Relaxed structures: Pm-3m ThRh3(100) on Pm-3m TlCl(110)

6 cells of ThRh3(100) on 5 of TlCl(110), with [012] along [1-1-2]; the film is strained by +3.6% and −2.3% in the plane and −0.5% along its normal. The learned potential PET-MAD placed the film on the substrate, for up to three pairs of terminations. DFT then relaxed up to 6 Å on each side of the interface, with the rest of the substrate held and the rest of the film rigid, and the same atoms of each slab alone.

The interface (35 Cl, 54 Rh, 18 Th and 35 Tl atoms), relaxed in r2SCAN+rVV10:
142
Lattice="-7.5924 5.3686 0 -3.7962 -10.7372 0 0 0 43.2" pbc="T T F"
Tl -7.603 -5.371 7.321
Tl -3.807 -5.371 7.321
Tl -7.603 -0.002 7.321
Tl -3.807 -0.002 7.321
Tl -0.011 -0.002 7.321
Cl -5.704 -8.048 7.39
Cl -9.5 -2.679 7.39
Cl -5.704 -2.679 7.39
Cl -1.908 -2.679 7.39
Cl -5.704 2.689 7.39
Cl -9.493 -5.368 9.949
Cl -5.696 -5.368 9.949
Cl -1.9 -5.368 9.949
Cl -5.696 0 9.949
Cl -1.9 0 9.949
Tl -7.589 -8.053 10.005
Tl -3.793 -8.053 10.005
Tl -7.589 -2.685 10.005
Tl -3.793 -2.684 10.005
Tl -7.589 2.684 10.005
Cl -5.694 -8.053 12.755
Tl -7.592 -5.369 12.755
Tl -3.796 -5.369 12.755
Cl -9.491 -2.684 12.755
Cl -5.694 -2.684 12.755
Cl -1.898 -2.684 12.755
Tl -7.592 0 12.755
Tl -3.796 0 12.755
Tl 0 0 12.755
Cl -5.694 2.684 12.755
Tl -3.796 -8.053 15.44
Cl -9.491 -5.369 15.44
Cl -5.694 -5.369 15.44
Cl -1.898 -5.369 15.44
Tl -7.592 -2.684 15.44
Tl -3.796 -2.684 15.44
Cl -5.694 0 15.44
Cl -1.898 0 15.44
Tl -7.592 2.684 15.44
Tl -3.796 2.684 15.44
Cl -5.694 -8.053 18.124
Tl -7.592 -5.369 18.124
Tl -3.796 -5.369 18.124
Cl -9.491 -2.684 18.124
Cl -5.694 -2.684 18.124
Cl -1.898 -2.684 18.124
Tl -7.592 0 18.124
Tl -3.796 0 18.124
Tl 0 0 18.124
Cl -5.694 2.684 18.124
Cl -9.43 -5.394 20.713
Cl -5.622 -5.388 20.674
Cl -1.9 -5.364 20.742
Cl -5.76 0.008 20.692
Cl -1.953 0.007 20.717
Tl -7.581 -8.054 20.772
Tl -3.785 -7.992 20.759
Tl -7.606 -2.684 20.834
Tl -3.795 -2.668 20.826
Tl -7.595 2.608 20.771
Tl -11.381 -5.362 23.199
Cl -9.371 -2.997 23.54
Tl -6.988 -5.432 23.601
Tl -4.381 0.155 23.639
Cl -5.899 -8.422 23.739
Tl -3.525 -5.791 23.715
Cl -2.144 -2.243 23.663
Tl -7.787 0.564 23.732
Cl -5.413 3.149 23.765
Cl -5.721 -2.663 24.328
Rh -5.312 -7.133 25.685
Rh -5.966 1.832 25.702
Rh -8.764 -6.135 25.763
Rh -4.723 -4.396 25.807
Rh -7.616 -3.545 25.813
Rh -0.978 -2.708 25.801
Rh -10.291 -2.628 25.802
Rh -3.69 -1.785 25.789
Rh -6.58 -0.89 25.797
Rh -2.535 0.836 25.752
Rh -11.338 -5.335 25.945
Rh -9.442 0.01 25.861
Rh -7.543 -8.022 27.707
Th -6.609 -5.394 27.666
Th -4.663 0.084 27.66
Th -4.686 -8.885 27.77
Rh -3.767 -6.242 27.795
Rh -9.411 -4.473 27.842
Th -2.797 -3.543 27.755
Th -8.474 -1.769 27.764
Rh -1.869 -0.827 27.83
Rh -7.509 0.924 27.802
Th -6.606 3.584 27.781
Rh -5.628 -2.647 27.853
Rh -5.662 -7.12 29.779
Rh -8.471 -6.246 29.779
Rh -11.339 -5.336 29.796
Rh -4.699 -4.451 29.777
Rh -7.53 -3.564 29.775
Rh -10.376 -2.656 29.802
Rh -3.744 -1.746 29.772
Rh -6.579 -0.859 29.781
Rh -9.437 0.029 29.791
Rh -2.814 0.937 29.777
Rh -5.622 1.809 29.775
Rh -8.505 2.719 29.802
Th -4.693 -8.917 31.81
Rh -7.54 -8.023 31.8
Rh -3.744 -6.234 31.8
Th -6.591 -5.338 31.81
Rh -9.438 -4.444 31.8
Th -2.795 -3.549 31.81
Rh -5.642 -2.654 31.8
Th -8.489 -1.759 31.81
Rh -1.846 -0.865 31.8
Th -4.693 0.03 31.81
Rh -7.54 0.925 31.8
Th -6.591 3.609 31.81
Rh -5.646 -7.129 33.862
Rh -8.484 -6.236 33.858
Rh -11.341 -5.34 33.862
Rh -4.688 -4.447 33.858
Rh -7.545 -3.55 33.862
Rh -10.382 -2.657 33.858
Rh -3.748 -1.761 33.862
Rh -6.586 -0.867 33.858
Rh -9.443 0.029 33.862
Rh -2.79 0.922 33.858
Rh -5.646 1.819 33.862
Rh -8.484 2.712 33.858
Rh -7.538 -8.03 35.706
Rh -3.741 -6.24 35.706
Rh -9.436 -4.451 35.706
Rh -5.639 -2.661 35.706
Rh -1.843 -0.872 35.706
Rh -7.538 0.918 35.706
Th -4.688 -8.917 35.885
Th -6.586 -5.338 35.885
Th -2.79 -3.549 35.885
Th -8.484 -1.759 35.885
Th -4.688 0.03 35.885
Th -6.586 3.609 35.885

The strained slab of Pm-3m ThRh3(100) alone (54 Rh and 18 Th atoms), relaxed in r2SCAN+rVV10:
72
Lattice="-7.5924 5.3686 0 -3.7962 -10.7372 0 0 0 24" pbc="T T F"
Rh -6.389 1.186 6.724
Rh -4.097 2.205 6.748
Rh -10.611 -4.629 6.777
Rh -5.703 -3.889 6.798
Rh -8.314 -3.437 6.838
Rh -8.716 0.032 6.775
Rh -2.9 -7.206 6.875
Rh -6.513 -1.43 6.886
Rh -8.27 -6.022 7.022
Rh -1.04 -2.653 7.014
Rh -5.569 -6.968 7.065
Rh -3.818 -1.936 7.055
Th -4.77 -9.112 8.622
Th -6.538 3.615 8.644
Th -2.893 -3.821 8.686
Th -4.65 0.108 8.742
Th -6.556 -5.233 8.986
Th -8.469 -1.743 8.955
Rh -1.889 -1.034 8.966
Rh -7.579 0.996 9.036
Rh -7.462 -7.93 9.145
Rh -3.829 -6.39 9.124
Rh -9.42 -4.463 9.088
Rh -5.55 -2.572 9.104
Rh -11.359 -5.369 10.842
Rh -8.545 -6.235 10.95
Rh -10.415 -2.72 10.929
Rh -3.701 -1.756 10.909
Rh -6.549 -0.799 10.911
Rh -9.468 0.047 10.924
Rh -2.747 0.897 10.872
Rh -5.643 1.847 10.854
Rh -8.486 2.722 10.904
Rh -5.607 -7.19 10.958
Rh -4.638 -4.435 10.951
Rh -7.517 -3.516 10.978
Th -4.686 -8.918 12.949
Rh -7.533 -8.024 12.939
Rh -3.737 -6.234 12.939
Th -6.584 -5.339 12.949
Rh -9.431 -4.445 12.939
Th -2.788 -3.55 12.949
Rh -5.635 -2.655 12.939
Th -8.482 -1.76 12.949
Rh -1.839 -0.866 12.939
Th -4.686 0.03 12.949
Rh -7.533 0.924 12.939
Th -6.584 3.609 12.949
Rh -5.64 -7.13 15
Rh -8.477 -6.237 14.997
Rh -11.334 -5.34 15
Rh -4.681 -4.447 14.997
Rh -7.538 -3.551 15
Rh -10.376 -2.658 14.997
Rh -3.741 -1.761 15
Rh -6.579 -0.868 14.997
Rh -9.436 0.028 15
Rh -2.783 0.921 14.997
Rh -5.64 1.818 15
Rh -8.477 2.711 14.997
Rh -7.531 -8.031 16.844
Rh -3.735 -6.241 16.844
Rh -9.429 -4.451 16.844
Rh -5.633 -2.662 16.844
Rh -1.836 -0.873 16.844
Rh -7.531 0.917 16.844
Th -4.681 -8.918 17.023
Th -6.579 -5.339 17.023
Th -2.783 -3.549 17.023
Th -8.477 -1.76 17.023
Th -4.681 0.03 17.023
Th -6.579 3.609 17.023

The interface (35 Cl, 54 Rh, 18 Th and 35 Tl atoms), relaxed in r2SCAN+rVV10:
142
Lattice="-7.5924 5.3686 0 -3.7962 -10.7372 0 0 0 43.2" pbc="T T F"
Tl -7.603 -5.371 6.949
Tl -3.807 -5.371 6.949
Tl -7.603 -0.002 6.949
Tl -3.807 -0.002 6.949
Tl -0.011 -0.002 6.949
Cl -5.704 -8.048 7.018
Cl -9.5 -2.679 7.018
Cl -5.704 -2.679 7.018
Cl -1.908 -2.679 7.018
Cl -5.704 2.689 7.018
Tl -7.589 -8.053 9.632
Tl -3.793 -8.053 9.632
Cl -9.493 -5.368 9.577
Cl -5.696 -5.368 9.577
Cl -1.9 -5.368 9.577
Tl -7.589 -2.685 9.632
Tl -3.793 -2.684 9.632
Cl -5.696 0 9.577
Cl -1.9 0 9.577
Tl -7.589 2.684 9.632
Cl -5.694 -8.053 12.383
Tl -7.592 -5.369 12.383
Tl -3.796 -5.369 12.383
Cl -9.491 -2.684 12.383
Cl -5.694 -2.684 12.383
Cl -1.898 -2.684 12.383
Tl -7.592 0 12.383
Tl -3.796 0 12.383
Tl 0 0 12.383
Cl -5.694 2.684 12.383
Tl -3.796 -8.053 15.068
Cl -9.491 -5.369 15.068
Cl -5.694 -5.369 15.068
Cl -1.898 -5.369 15.068
Tl -7.592 -2.684 15.068
Tl -3.796 -2.684 15.068
Cl -5.694 0 15.068
Cl -1.898 0 15.068
Tl -7.592 2.684 15.068
Tl -3.796 2.684 15.068
Cl -5.694 -8.053 17.752
Tl -7.592 -5.369 17.752
Tl -3.796 -5.369 17.752
Cl -9.491 -2.684 17.752
Cl -5.694 -2.684 17.752
Cl -1.898 -2.684 17.752
Tl -7.592 0 17.752
Tl -3.796 0 17.752
Tl 0 0 17.752
Cl -5.694 2.684 17.752
Tl -3.845 -8.069 20.096
Cl -5.636 -0.048 20.259
Cl -1.87 0.051 20.334
Cl -9.4 -0.006 20.442
Tl -7.515 2.293 20.43
Cl -9.616 -5.213 20.458
Tl -7.507 -2.671 20.532
Cl -5.684 -5.364 20.561
Tl -7.685 -7.756 20.707
Tl -3.783 -2.31 20.907
Tl -0.168 -0.267 22.643
Tl -3.673 -6.078 22.78
Cl -5.762 -8.341 23.227
Cl -6.241 1.32 23.359
Tl -6.928 -1.65 23.722
Tl -8.655 -6.856 23.788
Tl -3.393 -0.37 23.801
Cl -9.795 -3.389 24.148
Cl -5.734 -4.513 24.247
Cl -2.118 -3.718 24.213
Th -5.953 -8.063 26.152
Th -5.998 1.047 26.196
Th -7.879 -4.373 26.292
Th -4.12 -2.657 26.293
Th -9.778 -0.821 26.261
Th -0.292 -0.824 26.328
Rh -3.215 -8.954 26.352
Rh -4.984 -5.423 26.376
Rh -8.759 1.957 26.406
Rh -8.78 -7.044 26.492
Rh -6.971 -1.664 26.481
Rh -3.153 0.075 26.463
Rh -5.022 -9.76 28.29
Rh -4.063 -7.111 28.27
Rh -6.873 -6.189 28.294
Rh -9.793 -5.262 28.334
Rh -3.153 -4.412 28.265
Rh -5.968 -3.522 28.295
Rh -8.873 -2.598 28.294
Rh -2.207 -1.732 28.318
Rh -5.05 -0.814 28.282
Rh -7.934 0.125 28.286
Rh -4.077 1.872 28.307
Rh -6.937 2.764 28.305
Th -5.984 -7.977 30.328
Th -2.195 -6.183 30.336
Th -7.878 -4.398 30.335
Th -4.093 -2.604 30.337
Rh -6.94 -1.711 30.328
Th -0.299 -0.816 30.344
Th -5.983 0.97 30.328
Rh -8.83 -7.077 30.355
Rh -5.039 -5.292 30.357
Rh -10.721 -3.505 30.383
Rh -1.246 -3.502 30.375
Rh -3.146 0.075 30.36
Rh -5.04 -9.764 32.357
Rh -4.086 -7.082 32.366
Rh -6.938 -6.185 32.357
Rh -9.78 -5.293 32.366
Rh -3.142 -4.395 32.357
Rh -5.984 -3.503 32.366
Rh -8.836 -2.606 32.357
Rh -2.188 -1.714 32.366
Rh -5.04 -0.816 32.357
Rh -7.882 0.076 32.366
Rh -4.086 1.865 32.366
Rh -6.938 2.763 32.357
Rh -3.141 -8.868 34.356
Th -5.982 -7.969 34.424
Rh -8.835 -7.078 34.356
Th -2.186 -6.179 34.424
Rh -5.039 -5.289 34.356
Th -7.881 -4.389 34.424
Rh -1.243 -3.499 34.356
Th -4.084 -2.6 34.424
Rh -6.937 -1.71 34.356
Th -0.288 -0.81 34.424
Rh -3.141 0.08 34.356
Th -5.982 0.979 34.424
Rh -5.06 -9.766 36.27
Rh -4.077 -7.094 36.267
Rh -6.958 -6.187 36.27
Rh -9.771 -5.305 36.267
Rh -3.162 -4.398 36.27
Rh -5.975 -3.515 36.267
Rh -8.857 -2.608 36.27
Rh -2.179 -1.726 36.267
Rh -5.06 -0.819 36.27
Rh -7.873 0.064 36.267
Rh -4.077 1.853 36.267
Rh -6.958 2.76 36.27

The strained slab of Pm-3m ThRh3(100) alone (54 Rh and 18 Th atoms), relaxed in r2SCAN+rVV10:
72
Lattice="-7.5924 5.3686 0 -3.7962 -10.7372 0 0 0 23.04" pbc="T T F"
Th -5.987 -7.964 6.513
Th -2.191 -6.173 6.514
Th -7.884 -4.385 6.515
Th -4.088 -2.595 6.514
Th -0.293 -0.804 6.514
Th -5.986 0.984 6.514
Rh -3.142 -8.864 6.709
Rh -8.837 -7.076 6.709
Rh -5.04 -5.285 6.708
Rh -1.245 -3.494 6.708
Rh -6.936 -1.703 6.709
Rh -3.14 0.086 6.708
Rh -5.04 -9.755 8.523
Rh -4.088 -7.072 8.537
Rh -6.939 -6.176 8.522
Rh -9.782 -5.283 8.536
Rh -3.143 -4.387 8.522
Rh -5.986 -3.493 8.536
Rh -8.836 -2.597 8.521
Rh -2.191 -1.703 8.537
Rh -5.039 -0.807 8.522
Rh -7.886 0.087 8.536
Rh -4.088 1.876 8.538
Rh -6.939 2.771 8.522
Rh -3.142 -8.861 10.606
Th -5.988 -7.964 10.581
Rh -8.835 -7.071 10.606
Th -2.192 -6.175 10.581
Rh -5.039 -5.281 10.605
Th -7.886 -4.385 10.581
Rh -1.244 -3.492 10.606
Th -4.091 -2.595 10.581
Rh -6.937 -1.702 10.605
Th -0.294 -0.806 10.581
Rh -3.141 0.088 10.606
Th -5.989 0.983 10.581
Rh -5.043 -9.753 12.602
Rh -4.088 -7.071 12.611
Rh -6.941 -6.174 12.602
Rh -9.783 -5.282 12.611
Rh -3.145 -4.384 12.602
Rh -5.987 -3.492 12.611
Rh -8.839 -2.595 12.602
Rh -2.19 -1.703 12.611
Rh -5.043 -0.805 12.602
Rh -7.885 0.087 12.611
Rh -4.088 1.877 12.611
Rh -6.941 2.774 12.602
Rh -3.144 -8.857 14.602
Rh -8.838 -7.067 14.602
Rh -5.042 -5.277 14.602
Rh -1.246 -3.488 14.602
Rh -6.94 -1.698 14.602
Rh -3.144 0.091 14.602
Th -5.985 -7.957 14.669
Th -2.189 -6.168 14.669
Th -7.883 -4.378 14.669
Th -4.087 -2.589 14.669
Th -0.291 -0.799 14.669
Th -5.985 0.99 14.669
Rh -5.063 -9.755 16.515
Rh -4.08 -7.083 16.512
Rh -6.961 -6.176 16.515
Rh -9.774 -5.293 16.512
Rh -3.165 -4.386 16.515
Rh -5.978 -3.504 16.512
Rh -8.859 -2.597 16.515
Rh -2.182 -1.714 16.512
Rh -5.063 -0.807 16.515
Rh -7.876 0.075 16.512
Rh -4.08 1.865 16.512
Rh -6.961 2.772 16.515
